Relaxed crystal structures

Ac2CoMnO6 (Fm-3m), relaxed in r2SCAN+U:
{"group": "Fm-3m", "cell": {"a": 7.883}, "sites": [["Ac", "8c", 0.25, 0.25, 0.25], ["Co", "4a", 0, 0, 0], ["Mn", "4b", 0.5, 0.5, 0.5], ["O", "24e", 0.2581, 0, 0]]}

La2NiCoO6 (R-3), relaxed in HSE06:
{"group": "R-3", "cell": {"a": 5.482, "c": 13.07}, "sites": [["La", "6c", 0, 0, 0.2507], ["Ni", "3a", 0, 0, 0], ["Co", "3b", 0, 0, 0.5], ["O", "18f", 0.1152, 0.3493, 0.0851]]}
